Relaxed structures: Pnma PtSi(100) on Pnma Sr2Si(010)

7 cells of PtSi(100) on 2 of Sr2Si(010), with [012] along [10-1]; the film is strained by +3.8% and −0.4% in the plane and −1.6% along its normal. The learned potential PET-MAD placed the film on the substrate, for up to three pairs of terminations. DFT then relaxed up to 6 Å on each side of the interface, with the rest of the substrate held and the rest of the film rigid, and the same atoms of each slab alone.

The interface (70 Pt, 106 Si and 72 Sr atoms), relaxed in r2SCAN+rVV10:
248
Lattice="8.0908 9.5599 0 -8.0908 9.5599 0 0 0 50.4" pbc="T T F"
Sr -0.989 3.64 7.39
Sr -5.04 10.691 7.384
Sr 3.051 10.691 7.384
Sr -0.989 13.2 7.39
Si 2.04 3.92 7.992
Si -2.006 10.408 7.988
Si 6.085 10.408 7.988
Si 2.04 13.479 7.992
Sr -4.296 6.456 8.106
Sr 3.794 6.456 8.106
Sr -0.25 7.873 8.112
Sr -0.25 17.433 8.112
Si -1.986 5.738 10.23
Si -6.034 8.595 10.239
Si 2.057 8.595 10.239
Si -1.986 15.298 10.23
Sr 0.202 1.669 10.301
Sr 0.202 11.228 10.301
Sr -3.842 12.664 10.303
Sr 4.249 12.664 10.303
Sr 1.167 5.484 10.433
Sr -2.882 8.851 10.431
Sr 5.208 8.851 10.431
Sr 1.167 15.044 10.433
Si 1.994 3.799 12.94
Sr -1.23 4.036 12.94
Sr -4.2 6.456 12.94
Sr 3.891 6.456 12.94
Sr -0.155 7.883 12.94
Sr -5.275 10.304 12.94
Sr 2.816 10.304 12.94
Si -2.051 10.541 12.94
Si 6.04 10.541 12.94
Si 1.994 13.358 12.94
Sr -1.23 13.595 12.94
Sr -0.155 17.443 12.94
Sr 0.155 1.676 15.5
Sr 1.229 5.524 15.5
Si -1.994 5.761 15.5
Si -6.04 8.579 15.5
Si 2.051 8.579 15.5
Sr -2.816 8.816 15.5
Sr 5.275 8.816 15.5
Sr 0.155 11.236 15.5
Sr -3.891 12.663 15.5
Sr 4.2 12.663 15.5
Sr 1.23 15.084 15.5
Si -1.994 15.321 15.5
Si 1.994 3.799 18.061
Sr -1.23 4.036 18.061
Sr -4.2 6.456 18.061
Sr 3.891 6.456 18.061
Sr -0.155 7.883 18.061
Sr -5.275 10.304 18.061
Sr 2.816 10.304 18.061
Si -2.051 10.541 18.061
Si 6.04 10.541 18.061
Si 1.994 13.358 18.061
Sr -1.23 13.595 18.061
Sr -0.155 17.443 18.061
Sr 0.155 1.676 20.621
Sr 1.229 5.524 20.621
Si -1.994 5.761 20.621
Si -6.04 8.579 20.621
Si 2.051 8.579 20.621
Sr -2.816 8.816 20.621
Sr 5.275 8.816 20.621
Sr 0.155 11.236 20.621
Sr -3.891 12.663 20.621
Sr 4.2 12.663 20.621
Sr 1.23 15.084 20.621
Si -1.994 15.321 20.621
Si 1.994 3.799 23.181
Sr -1.23 4.036 23.181
Sr -4.2 6.456 23.181
Sr 3.891 6.456 23.181
Sr -0.155 7.883 23.181
Sr -5.275 10.304 23.181
Sr 2.816 10.304 23.181
Si -2.051 10.541 23.181
Si 6.04 10.541 23.181
Si 1.994 13.358 23.181
Sr -1.23 13.595 23.181
Sr -0.155 17.443 23.181
Sr 0.275 1.764 25.438
Sr 4.25 12.727 25.478
Sr -2.854 8.691 25.578
Si -2.057 15.29 25.704
Sr 1.21 5.618 25.764
Si -1.972 5.676 25.765
Si -6.085 8.64 25.766
Si 2.04 8.683 25.807
Sr 0.065 11.187 25.789
Sr -3.879 12.566 25.775
Sr 1.338 15.003 25.755
Sr 5.207 8.867 25.984
Sr -0.153 16.862 27.848
Si 2.056 3.711 28.046
Si -2.116 10.295 28.03
Sr -1.243 3.422 28.531
Sr 3.756 6.536 28.537
Sr -3.781 7.219 28.451
Sr 0.066 7.817 28.579
Sr -1.702 13.479 28.599
Si 1.33 14.003 28.632
Sr 2.998 11.245 28.694
Sr -6.53 10.251 28.779
Si 6.292 9.821 29.182
Si -3.674 10.975 29.796
Si 1.243 4.826 29.883
Pt -4.672 13.157 30.109
Si -3.155 4.762 30.247
Si -0.959 10.273 30.164
Si 1.681 15.668 30.212
Si 6.216 7.512 30.279
Si 2.584 8.755 30.294
Pt -0.795 5.298 31.036
Pt 0.398 17.493 31.038
Pt 4.83 9.347 31.104
Pt 1.284 10.638 31.126
Pt 0.788 13.523 31.117
Pt -0.642 1.153 31.183
Pt -1.695 8.126 31.238
Pt -5.004 9.44 31.217
Pt -2.725 14.984 31.234
Pt -4.348 6.578 31.273
Pt 1.773 6.658 31.26
Pt -2.105 12.102 31.271
Pt 4.249 12.205 31.296
Si -1.599 3.199 31.89
Si -6.498 11.195 31.978
Si -0.497 15.381 31.996
Si 3.999 7.211 32.072
Si 0.476 8.549 32.074
Si 2.928 13.988 32.113
Si -2.902 9.934 32.184
Si -0.108 11.972 32.817
Si -3.652 13.334 32.788
Si 1.014 5.095 32.942
Si -2.383 6.477 32.883
Si -5.859 7.883 32.906
Si 6.83 9.19 32.917
Si 3.32 10.597 32.856
Pt 2.25 3.195 33.702
Pt -0.303 1.749 33.942
Pt -1.186 4.556 33.887
Pt 4.559 8.701 33.914
Pt 1.072 10.054 33.919
Pt 0.834 14.048 33.933
Pt -0.02 16.862 33.879
Pt -4.659 5.943 33.978
Pt 1.973 7.217 33.984
Pt -1.482 8.589 34.017
Pt -4.929 9.967 33.99
Pt -2.35 11.46 33.983
Pt 4.278 12.692 34.032
Pt -2.68 15.446 33.999
Si 3.214 5.298 34.815
Si -7.156 9.438 34.843
Si 5.552 10.819 34.846
Si 2.072 12.166 34.846
Si -1.397 13.578 34.844
Si -0.243 6.7 34.858
Si -3.706 8.077 34.86
Si 0.348 3.326 35.686
Si -3.119 4.692 35.686
Si 6.127 7.423 35.686
Si 2.66 8.789 35.686
Si -0.808 10.155 35.686
Si -4.275 11.52 35.686
Si 1.504 15.617 35.686
Pt 2.591 3.864 36.639
Pt -0.877 5.23 36.639
Pt -4.344 6.596 36.639
Pt 4.902 9.327 36.639
Pt 1.435 10.693 36.639
Pt -2.033 12.059 36.639
Pt 0.279 17.521 36.639
Pt -0.64 1.218 36.69
Pt 1.672 6.681 36.69
Pt -1.796 8.046 36.69
Pt -5.263 9.412 36.69
Pt 3.983 12.143 36.69
Pt 0.516 13.509 36.69
Pt -2.952 14.875 36.69
Si -1.857 3.115 37.639
Si 3.922 7.212 37.639
Si 0.455 8.578 37.639
Si -3.013 9.944 37.639
Si -6.48 11.309 37.639
Si 2.767 14.041 37.639
Si -0.701 15.406 37.639
Si 1.048 5.21 38.503
Si -2.42 6.575 38.503
Si -5.887 7.941 38.503
Si 6.827 9.307 38.503
Si 3.359 10.672 38.503
Si -0.108 12.038 38.503
Si -3.576 13.404 38.503
Pt 2.282 3.313 39.349
Pt -1.186 4.679 39.349
Pt -4.653 6.045 39.349
Pt 4.593 8.776 39.349
Pt 1.126 10.142 39.349
Pt -2.342 11.508 39.349
Pt -0.03 16.97 39.349
Pt -0.268 1.862 39.433
Pt 2.044 7.325 39.433
Pt -1.424 8.69 39.433
Pt -4.891 10.056 39.433
Pt 4.355 12.787 39.433
Pt 0.888 14.153 39.433
Pt -2.58 15.519 39.433
Si 3.253 5.404 40.489
Si -0.215 6.77 40.489
Si -3.682 8.136 40.489
Si -7.15 9.502 40.489
Si 5.564 10.867 40.489
Si 2.097 12.233 40.489
Si -1.371 13.599 40.489
Si 0.318 3.324 41.319
Si -3.149 4.69 41.319
Si 6.098 7.421 41.319
Si 2.63 8.787 41.319
Si -0.837 10.153 41.319
Si -4.305 11.519 41.319
Si 1.474 15.616 41.319
Pt 2.507 3.773 42.128
Pt -0.961 5.139 42.128
Pt -4.428 6.505 42.128
Pt 4.818 9.236 42.128
Pt 1.351 10.602 42.128
Pt -2.116 11.967 42.128
Pt 0.195 17.43 42.128
Pt -0.591 1.209 42.219
Pt 1.721 6.671 42.219
Pt -1.747 8.037 42.219
Pt -5.214 9.403 42.219
Pt 4.032 12.134 42.219
Pt 0.565 13.5 42.219
Pt -2.903 14.866 42.219
Si -1.848 3.056 43.003
Si 3.931 7.153 43.003
Si 0.464 8.519 43.003
Si -3.004 9.885 43.003
Si -6.471 11.25 43.003
Si 2.775 13.982 43.003
Si -0.692 15.347 43.003

The strained slab of Pnma PtSi(100) alone (70 Pt and 70 Si atoms), relaxed in r2SCAN+rVV10:
140
Lattice="8.0908 9.5599 0 -8.0908 9.5599 0 0 0 25.92" pbc="T T F"
Si 0.283 3.425 6.578
Si -3.184 4.791 6.578
Si 6.062 7.522 6.578
Si 2.595 8.888 6.578
Si -0.872 10.253 6.578
Si -4.34 11.619 6.578
Si 1.439 15.716 6.578
Pt 2.477 3.907 7.376
Pt -0.991 5.272 7.376
Pt -4.458 6.638 7.376
Pt 4.789 9.369 7.376
Pt 1.321 10.735 7.376
Pt -2.146 12.101 7.376
Pt 0.165 17.563 7.376
Pt -0.574 1.364 7.524
Pt 1.738 6.827 7.524
Pt -1.73 8.192 7.524
Pt -5.197 9.558 7.524
Pt 4.049 12.289 7.524
Pt 0.582 13.655 7.524
Pt -2.886 15.021 7.524
Si -1.859 3.152 8.309
Si 3.921 7.249 8.309
Si 0.453 8.614 8.309
Si -3.014 9.98 8.309
Si -6.482 11.346 8.309
Si 2.765 14.077 8.309
Si -0.703 15.443 8.309
Si 1.072 5.111 9.126
Si -2.395 6.477 9.125
Si -5.863 7.843 9.125
Si 6.851 9.208 9.125
Si 3.384 10.574 9.125
Si -0.084 11.94 9.125
Si -3.551 13.306 9.126
Pt 2.353 3.159 10.181
Pt -1.115 4.525 10.181
Pt -4.582 5.89 10.181
Pt 4.664 8.622 10.181
Pt 1.197 9.987 10.181
Pt -2.271 11.353 10.181
Pt 0.041 16.816 10.181
Pt -0.182 1.701 10.294
Pt 2.129 7.163 10.294
Pt -1.338 8.529 10.294
Pt -4.806 9.895 10.294
Pt 4.441 12.626 10.295
Pt 0.973 13.992 10.294
Pt -2.494 15.358 10.294
Si 3.334 5.279 11.116
Si -0.134 6.645 11.116
Si -3.601 8.011 11.116
Si -7.069 9.377 11.116
Si 5.645 10.742 11.116
Si 2.178 12.108 11.116
Si -1.29 13.474 11.116
Si 0.371 3.316 11.98
Si -3.096 4.682 11.98
Si 6.15 7.413 11.98
Si 2.683 8.779 11.98
Si -0.785 10.145 11.98
Si -4.252 11.51 11.98
Si 1.527 15.607 11.98
Pt 2.614 3.854 12.933
Pt -0.854 5.22 12.933
Pt -4.321 6.586 12.933
Pt 4.925 9.317 12.933
Pt 1.458 10.683 12.933
Pt -2.01 12.049 12.933
Pt 0.302 17.511 12.933
Pt -0.618 1.208 12.985
Pt 1.694 6.671 12.985
Pt -1.773 8.036 12.985
Pt -5.241 9.402 12.985
Pt 4.006 12.133 12.985
Pt 0.538 13.499 12.985
Pt -2.929 14.865 12.985
Si -1.834 3.105 13.934
Si 3.945 7.202 13.934
Si 0.478 8.568 13.934
Si -2.99 9.934 13.934
Si -6.457 11.299 13.934
Si 2.789 14.031 13.934
Si -0.678 15.396 13.934
Si 1.07 5.2 14.798
Si -2.397 6.565 14.798
Si -5.865 7.931 14.798
Si 6.849 9.297 14.798
Si 3.382 10.662 14.798
Si -0.085 12.028 14.798
Si -3.553 13.394 14.798
Pt 2.304 3.303 15.644
Pt -1.163 4.669 15.644
Pt -4.63 6.035 15.644
Pt 4.616 8.766 15.644
Pt 1.149 10.132 15.644
Pt -2.319 11.498 15.644
Pt -0.007 16.96 15.644
Pt -0.245 1.852 15.728
Pt 2.066 7.315 15.728
Pt -1.401 8.68 15.728
Pt -4.869 10.046 15.728
Pt 4.378 12.777 15.728
Pt 0.911 14.143 15.728
Pt -2.557 15.509 15.728
Si 3.275 5.394 16.784
Si -0.192 6.76 16.784
Si -3.66 8.126 16.784
Si -7.127 9.492 16.784
Si 5.587 10.857 16.784
Si 2.119 12.223 16.784
Si -1.348 13.589 16.784
Si 0.341 3.314 17.613
Si -3.126 4.68 17.613
Si 6.12 7.412 17.613
Si 2.653 8.777 17.613
Si -0.815 10.143 17.613
Si -4.282 11.509 17.613
Si 1.497 15.606 17.613
Pt 2.53 3.763 18.423
Pt -0.938 5.129 18.423
Pt -4.405 6.495 18.423
Pt 4.841 9.226 18.423
Pt 1.374 10.592 18.423
Pt -2.094 11.957 18.423
Pt 0.218 17.42 18.423
Pt -0.568 1.199 18.514
Pt 1.743 6.662 18.514
Pt -1.724 8.027 18.514
Pt -5.192 9.393 18.514
Pt 4.055 12.124 18.514
Pt 0.587 13.49 18.514
Pt -2.88 14.856 18.514
Si -1.825 3.046 19.297
Si 3.954 7.143 19.297
Si 0.486 8.509 19.297
Si -2.981 9.875 19.297
Si -6.448 11.24 19.297
Si 2.798 13.972 19.297
Si -0.669 15.337 19.297
